Relaxed structures: P6/mmm FeSn(10-10) on Fm-3m Cu(111)

1 cell of FeSn(10-10) on 4 of Cu(111), with [0001] along [1-21]; the film is strained by −2.4% and −4.6% in the plane and +3.9% along its normal. The learned potential PET-MAD placed the film on the substrate, for up to three pairs of terminations. DFT then relaxed up to 6 Å on each side of the interface, with the rest of the substrate held and the rest of the film rigid, and the same atoms of each slab alone.

The interface (24 Cu, 9 Fe and 9 Sn atoms), relaxed in r2SCAN+rVV10:
42
Lattice="0 4.3716 0 -5.0479 0 0 0 0 38.4" pbc="T T F"
Cu -3.785 0.724 6.742
Cu -1.261 0.724 6.742
Cu -5.047 2.909 6.742
Cu -2.523 2.909 6.742
Cu -2.524 1.452 8.769
Cu 0 1.452 8.769
Cu -3.786 3.638 8.769
Cu -1.262 3.638 8.769
Cu -5.043 0.002 10.802
Cu -2.519 0.002 10.802
Cu -3.781 2.188 10.802
Cu -1.257 2.188 10.802
Cu -2.518 2.911 12.843
Cu 0 2.911 12.843
Cu -3.783 0.742 12.864
Cu -1.259 0.734 12.869
Cu -2.517 1.465 14.944
Cu -0.006 1.465 14.943
Cu -3.786 3.622 14.865
Cu -1.262 3.604 14.878
Cu -2.491 4.311 16.857
Cu -0.038 4.311 16.857
Cu -3.788 2.14 17.027
Cu -1.264 2.129 17.252
Sn -3.79 4.306 19.028
Fe -1.266 4.318 19.091
Sn -1.267 2.131 20.397
Fe -2.52 4.316 21.353
Fe -0.014 4.316 21.353
Sn -3.791 2.13 22.179
Fe -3.792 4.315 23.71
Sn -1.268 4.315 23.677
Sn -3.792 2.129 25.228
Fe -2.53 4.315 26.021
Fe -0.006 4.315 26.021
Sn -1.268 2.129 26.814
Sn -3.791 4.315 28.4
Fe -1.268 4.315 28.4
Sn -1.268 2.129 29.986
Fe -2.53 4.315 30.779
Fe -0.006 4.315 30.779
Sn -3.791 2.129 31.572

The strained slab of P6/mmm FeSn(10-10) alone (9 Fe and 9 Sn atoms), relaxed in r2SCAN+rVV10:
18
Lattice="0 4.3716 0 -5.0479 0 0 0 0 25.92" pbc="T T F"
Sn -3.787 4.312 6.584
Fe -1.263 4.312 6.906
Sn -1.263 2.126 8.096
Fe -5.047 4.312 9.072
Fe -2.527 4.312 9.072
Sn -3.787 2.126 9.872
Fe -3.789 4.312 11.44
Sn -1.265 4.312 11.394
Sn -3.791 2.126 12.96
Fe -2.529 4.311 13.753
Fe -0.005 4.311 13.753
Sn -1.267 2.126 14.546
Sn -3.791 4.311 16.132
Fe -1.267 4.311 16.132
Sn -1.267 2.126 17.718
Fe -2.529 4.311 18.511
Fe -0.005 4.311 18.511
Sn -3.791 2.126 19.304

The interface (24 Cu, 9 Fe and 9 Sn atoms), relaxed in r2SCAN+rVV10:
42
Lattice="0 4.3716 0 -5.0479 0 0 0 0 38.4" pbc="T T F"
Cu -3.785 0.724 6.804
Cu -1.261 0.724 6.804
Cu -5.047 2.909 6.804
Cu -2.523 2.909 6.804
Cu -2.524 1.452 8.832
Cu 0 1.452 8.832
Cu -3.786 3.638 8.832
Cu -1.262 3.638 8.832
Cu -5.043 0.002 10.864
Cu -2.519 0.002 10.864
Cu -3.781 2.188 10.864
Cu -1.257 2.188 10.864
Cu -3.779 0.738 12.938
Cu -1.256 0.744 12.939
Cu -5.04 2.916 12.916
Cu -2.519 2.916 12.916
Cu -1.254 3.621 14.947
Cu -5.032 1.461 15.025
Cu -2.525 1.461 15.026
Cu -3.778 3.614 14.957
Cu -4.992 4.319 16.959
Cu -2.562 4.319 16.96
Cu -1.253 2.237 17.085
Cu -3.777 2.163 17.251
Sn -1.251 0.625 19.053
Fe -4.979 2.82 19.602
Fe -2.57 2.82 19.601
Sn -3.775 0.638 20.517
Fe -3.775 2.822 22.024
Sn -1.251 2.809 21.978
Sn -3.775 0.636 23.521
Fe -5.037 2.822 24.356
Fe -2.513 2.822 24.356
Sn -1.251 0.636 25.149
Sn -3.775 2.822 26.735
Fe -1.251 2.822 26.735
Sn -1.251 0.636 28.321
Fe -5.037 2.822 29.114
Fe -2.513 2.822 29.114
Sn -3.775 0.636 29.907
Fe -3.775 2.822 31.493
Sn -1.251 2.822 31.493

The strained slab of P6/mmm FeSn(10-10) alone (9 Fe and 9 Sn atoms), relaxed in r2SCAN+rVV10:
18
Lattice="0 4.3716 0 -5.0479 0 0 0 0 25.92" pbc="T T F"
Sn -1.246 0.628 6.509
Fe -2.499 2.814 7.549
Fe -5.042 2.814 7.55
Sn -3.771 0.628 8.137
Fe -3.771 2.814 9.813
Sn -1.247 2.814 9.843
Sn -3.771 0.628 11.281
Fe -5.033 2.814 12.167
Fe -2.509 2.814 12.167
Sn -1.247 0.628 12.96
Sn -3.771 2.814 14.546
Fe -1.247 2.814 14.546
Sn -1.247 0.628 16.132
Fe -5.033 2.814 16.925
Fe -2.509 2.814 16.925
Sn -3.771 0.628 17.718
Fe -3.771 2.814 19.304
Sn -1.247 2.814 19.304
